Relaxed structures: P63/mcm Hf5Al3N(10-11) on P-62m SrAs(10-10)

2 cells of Hf5Al3N(10-11) on 3 of SrAs(10-10), with [1-210] along [1-210]; the film is strained by +4.7% and +2.9% in the plane and −2.3% along its normal. The learned potential PET-MAD placed the film on the substrate, for up to three pairs of terminations. DFT then relaxed up to 6 Å on each side of the interface, with the rest of the substrate held and the rest of the film rigid, and the same atoms of each slab alone.

The interface (36 Al, 72 As, 60 Hf, 12 N and 72 Sr atoms), relaxed in r2SCAN+rVV10:
252
Lattice="0 8.2628 0 -18.7266 0 0 0 0 53.76" pbc="T T F"
Sr -15.605 2.33 6.868
Sr -9.363 2.33 6.868
Sr -3.121 2.33 6.868
As -17.48 0.028 6.961
As -13.738 0.028 6.956
As -11.238 0.028 6.961
As -7.496 0.028 6.956
As -4.996 0.028 6.961
As -1.254 0.028 6.956
Sr -12.484 5.605 7.097
Sr -6.241 5.605 7.097
Sr 0.001 5.605 7.097
As -16.86 4.143 9.155
As -14.348 4.144 9.152
As -10.617 4.143 9.155
As -8.106 4.144 9.152
As -4.375 4.143 9.155
As -1.864 4.144 9.152
Sr -15.606 7.087 9.249
Sr -9.364 7.087 9.249
Sr -3.122 7.087 9.249
Sr -12.488 1.588 9.309
Sr -6.246 1.588 9.309
Sr -0.003 1.588 9.309
Sr -12.484 5.413 11.461
Sr -6.242 5.413 11.461
Sr 0 5.413 11.461
As -17.45 0 11.626
As -13.761 0 11.626
As -11.208 0 11.626
As -7.519 0 11.626
As -4.966 0 11.626
As -1.277 0 11.626
Sr -15.605 2.665 11.781
Sr -9.363 2.665 11.781
Sr -3.121 2.665 11.781
Sr -15.605 6.796 13.856
Sr -9.363 6.796 13.856
Sr -3.121 6.796 13.856
As -17.45 4.131 14.011
As -13.761 4.131 14.011
As -11.208 4.131 14.011
As -7.519 4.131 14.011
As -4.966 4.131 14.011
As -1.277 4.131 14.011
Sr -12.484 1.282 14.176
Sr -6.242 1.282 14.176
Sr 0 1.282 14.176
As -16.851 0 16.397
As -14.36 0 16.397
As -10.609 0 16.397
As -8.118 0 16.397
As -4.367 0 16.397
As -1.875 0 16.397
Sr -15.605 2.934 16.397
Sr -9.363 2.934 16.397
Sr -3.121 2.934 16.397
Sr -12.484 5.699 16.397
Sr -6.242 5.699 16.397
Sr 0 5.699 16.397
Sr -12.484 1.282 18.617
Sr -6.242 1.282 18.617
Sr 0 1.282 18.617
As -17.45 4.131 18.782
As -13.761 4.131 18.782
As -11.208 4.131 18.782
As -7.519 4.131 18.782
As -4.966 4.131 18.782
As -1.277 4.131 18.782
Sr -15.605 6.796 18.937
Sr -9.363 6.796 18.937
Sr -3.121 6.796 18.937
Sr -15.605 2.665 21.012
Sr -9.363 2.665 21.012
Sr -3.121 2.665 21.012
As -17.45 0 21.167
As -13.761 0 21.167
As -11.208 0 21.167
As -7.519 0 21.167
As -4.966 0 21.167
As -1.277 0 21.167
Sr -12.484 5.413 21.332
Sr -6.242 5.413 21.332
Sr 0 5.413 21.332
Sr -12.484 1.568 23.553
Sr -6.242 1.568 23.553
Sr 0 1.568 23.553
As -16.851 4.131 23.553
As -14.36 4.131 23.553
As -10.609 4.131 23.553
As -8.118 4.131 23.553
As -4.367 4.131 23.553
As -1.875 4.131 23.553
Sr -15.605 7.065 23.553
Sr -9.363 7.065 23.553
Sr -3.121 7.065 23.553
Sr -12.484 5.413 25.773
Sr -6.242 5.413 25.773
Sr 0 5.413 25.773
As -17.45 0 25.938
As -13.761 0 25.938
As -11.208 0 25.938
As -7.519 0 25.938
As -4.966 0 25.938
As -1.277 0 25.938
Sr -15.605 2.665 26.093
Sr -9.363 2.665 26.093
Sr -3.121 2.665 26.093
Sr -15.605 6.796 28.168
Sr -9.363 6.796 28.168
Sr -3.121 6.796 28.168
As -17.45 4.131 28.323
As -13.761 4.131 28.323
As -11.208 4.131 28.323
As -7.519 4.131 28.323
As -4.966 4.131 28.323
As -1.277 4.131 28.323
Sr -12.484 1.282 28.488
Sr -6.242 1.282 28.488
Sr 0 1.282 28.488
As -2.048 0.406 30.25
Sr -0.132 6.085 30.241
Sr -15.594 2.871 30.485
Sr -6.045 5.721 30.619
As -14.39 8.159 30.599
As -16.885 0.098 30.748
As -4.443 0.062 30.666
As -8.146 7.949 30.808
Sr -9.101 2.718 30.947
Sr -12.477 5.469 31.047
Sr -3.511 3.012 31.109
As -10.495 7.886 31.608
As -6.488 3.516 32.583
Sr -12.725 1.336 32.703
Sr -16.143 6.261 32.906
Sr -2.394 7.637 32.921
As -0.412 5.18 33.027
As -14.311 3.834 33.086
Sr -6.429 0.64 33.178
Sr -8.37 5.648 33.534
As -10.816 3.817 33.61
As -4.011 5.305 33.675
Sr -17.425 1.226 33.769
Hf -11.235 7.124 34.393
Hf -2.066 3.689 34.512
Al -13.62 5.818 34.591
As -17.51 4.051 34.663
Al -3.908 1.458 34.925
Hf -5.515 3.799 35.338
Hf -9.472 2.19 35.373
N -16.784 7.373 35.356
Hf -18.685 6.47 35.476
Hf -12.99 3.26 35.557
Hf -14.653 8.126 35.649
Al -1.413 0.832 35.677
N -7.516 2.739 35.656
Hf -3.965 6.958 35.836
Al -10.506 4.877 36.025
Al -6.644 6.386 36.294
Al -11.905 0.704 36.419
Al -15.68 2.416 36.43
Hf -15.871 5.467 36.493
Hf -6.419 1.19 36.631
Hf -9.447 7.47 36.617
Hf -0.086 3.142 36.746
Al -2.216 4.93 36.965
Hf -17.163 0.036 37.441
Hf -7.781 4.025 37.433
N -5.583 3.16 37.492
Hf -12.7 6.312 37.502
N -14.966 7.26 37.514
Hf -3.357 2.333 37.623
Hf -11.206 3 37.988
Hf -1.852 7.486 38.001
Al -18.203 5.629 38.146
Al -8.768 1.429 38.241
Al -14.027 3.873 38.3
Hf -4.71 5.023 38.452
Al -4.604 8.077 38.486
Hf -13.97 0.849 38.553
Hf -16.865 3.122 38.846
Al -9.978 5.613 38.786
Hf -7.481 7.206 38.81
Al -0.54 1.532 38.963
Hf -5.913 2.229 39.526
Hf -15.258 6.343 39.49
N -13.065 7.27 39.535
N -3.729 3.19 39.59
Hf -1.531 4.114 39.716
Hf -10.925 8.211 39.662
Al -16.275 0.719 40.254
Hf -9.381 3.236 40.279
Al -6.912 4.85 40.254
Hf -0.018 7.367 40.279
Hf -2.817 1.327 40.625
Al -12.209 2.359 40.6
Hf -12.18 5.459 40.625
Al -2.846 6.491 40.6
Al -8.113 0.71 40.974
Hf -15.024 3.25 41.006
Al -17.476 4.841 40.974
Hf -5.66 7.381 41.006
Hf -4.063 4.087 41.593
Hf -13.426 8.218 41.593
N -1.886 3.179 41.695
N -11.249 7.31 41.695
Hf -18.444 2.266 41.797
Hf -9.081 6.398 41.797
Al -5.028 1.512 42.342
Al -14.391 5.644 42.342
Hf -7.493 3.084 42.398
Hf -16.856 7.215 42.398
Hf -10.346 0.942 42.733
Hf -0.983 5.074 42.733
Al -10.274 3.973 42.927
Al -0.91 8.104 42.927
Al -15.619 1.464 43.089
Al -6.256 5.596 43.089
Hf -13.104 3.197 43.205
Hf -3.741 7.329 43.205
Hf -2.243 2.267 43.688
Hf -11.606 6.399 43.688
Hf -7.215 0.016 43.752
N -0.031 3.207 43.768
Hf -16.578 4.147 43.752
N -9.395 7.338 43.768
Hf -5.557 3.118 44.541
Hf -14.92 7.25 44.541
Al -12.52 0.729 44.595
Al -3.157 4.861 44.595
Hf -17.851 1.376 44.907
Hf -8.488 5.508 44.907
Al -8.468 2.43 45.04
Al -17.831 6.561 45.04
Hf -11.198 3.065 45.504
Hf -1.835 7.197 45.504
Al -4.115 0.696 45.56
Al -13.479 4.827 45.56
Hf -0.368 4.017 45.692
Hf -9.732 8.148 45.692
Hf -14.913 2.171 45.759
Hf -5.55 6.303 45.759
N -16.879 3.239 45.863
N -7.516 7.37 45.863
Al -1.536 1.575 46.545
Al -10.899 5.707 46.545
Hf -6.734 0.886 46.612
Hf -16.098 5.018 46.612
Hf -3.813 3.259 46.77
Hf -13.176 7.391 46.77
Al -6.753 3.927 46.905
Al -16.116 8.058 46.905

The strained slab of P63/mcm Hf5Al3N(10-11) alone (36 Al, 60 Hf and 12 N atoms), relaxed in r2SCAN+rVV10:
108
Lattice="0 8.2628 0 -18.7266 0 0 0 0 25.6" pbc="T T F"
Hf -2.187 3.33 6.61
Hf -11.548 7.461 6.61
Al -4.145 1.427 6.787
Al -13.507 5.559 6.786
Al -1.53 0.744 7.647
Hf -9.672 2.105 7.566
Al -10.892 4.875 7.649
Hf -0.312 6.235 7.566
Hf -5.009 4.006 7.663
Hf -14.37 8.139 7.663
N -7.739 2.645 7.824
N -17.106 6.773 7.827
Hf -13.182 2.921 7.878
Hf -3.82 7.052 7.878
Al -15.868 2.287 8.191
Al -6.506 6.419 8.192
Hf -6.4 1.259 8.536
Hf -15.762 5.39 8.536
Hf -0.12 3.096 8.602
Hf -9.482 7.229 8.602
Al -11.757 0.697 8.876
Al -2.395 4.828 8.876
Hf -7.728 4.027 9.409
Hf -17.091 8.158 9.408
N -5.548 3.129 9.525
N -14.911 7.261 9.524
Hf -3.299 2.247 9.636
Hf -12.662 6.379 9.636
Hf -11.197 3.247 10.027
Hf -1.834 7.379 10.027
Al -8.812 1.39 10.222
Al -18.175 5.521 10.221
Al -13.967 3.9 10.468
Al -4.604 8.032 10.468
Hf -14.007 0.871 10.588
Hf -4.644 5.002 10.588
Hf -16.787 3.073 10.718
Hf -7.424 7.204 10.719
Al -0.525 1.512 10.898
Al -9.889 5.644 10.898
Hf -5.893 2.193 11.522
Hf -15.256 6.325 11.522
N -3.714 3.129 11.614
N -13.078 7.26 11.614
Hf -1.534 4.064 11.725
Hf -10.897 8.196 11.725
Al -16.266 0.684 12.267
Hf -9.372 3.201 12.292
Al -6.903 4.815 12.267
Hf -0.009 7.332 12.292
Hf -2.808 1.292 12.638
Al -12.2 2.324 12.613
Hf -12.171 5.423 12.638
Al -2.837 6.456 12.613
Al -8.104 0.675 12.987
Hf -15.015 3.215 13.019
Al -17.467 4.806 12.987
Hf -5.651 7.346 13.019
Hf -4.054 4.052 13.606
Hf -13.418 8.183 13.606
N -1.877 3.144 13.708
N -11.24 7.275 13.708
Hf -18.435 2.231 13.81
Hf -9.072 6.363 13.81
Al -5.019 1.477 14.355
Hf -7.484 3.049 14.411
Al -14.382 5.608 14.355
Hf -16.848 7.18 14.411
Hf -10.337 0.907 14.746
Hf -0.974 5.038 14.746
Al -10.265 3.938 14.94
Al -0.901 8.069 14.94
Al -15.61 1.429 15.102
Al -6.247 5.561 15.102
Hf -13.095 3.162 15.217
Hf -3.732 7.294 15.217
Hf -2.234 2.232 15.701
Hf -11.597 6.364 15.701
N -0.023 3.172 15.781
Hf -16.57 4.112 15.765
N -9.386 7.303 15.781
Hf -7.206 8.243 15.765
Al -12.511 0.694 16.608
Hf -5.548 3.083 16.555
Al -3.148 4.826 16.608
Hf -14.911 7.215 16.555
Hf -17.842 1.341 16.92
Hf -8.479 5.473 16.92
Al -8.459 2.395 17.053
Al -17.822 6.526 17.053
Hf -11.189 3.03 17.517
Hf -1.826 7.162 17.517
Al -4.107 0.661 17.573
Al -13.47 4.792 17.573
Hf -0.36 3.982 17.705
Hf -9.723 8.113 17.705
Hf -14.904 2.136 17.772
Hf -5.541 6.268 17.772
N -16.87 3.204 17.876
N -7.507 7.335 17.876
Hf -6.725 0.851 18.625
Al -1.527 1.54 18.558
Hf -16.089 4.982 18.625
Al -10.891 5.672 18.558
Hf -3.804 3.224 18.783
Hf -13.167 7.356 18.783
Al -6.744 3.892 18.918
Al -16.107 8.023 18.918
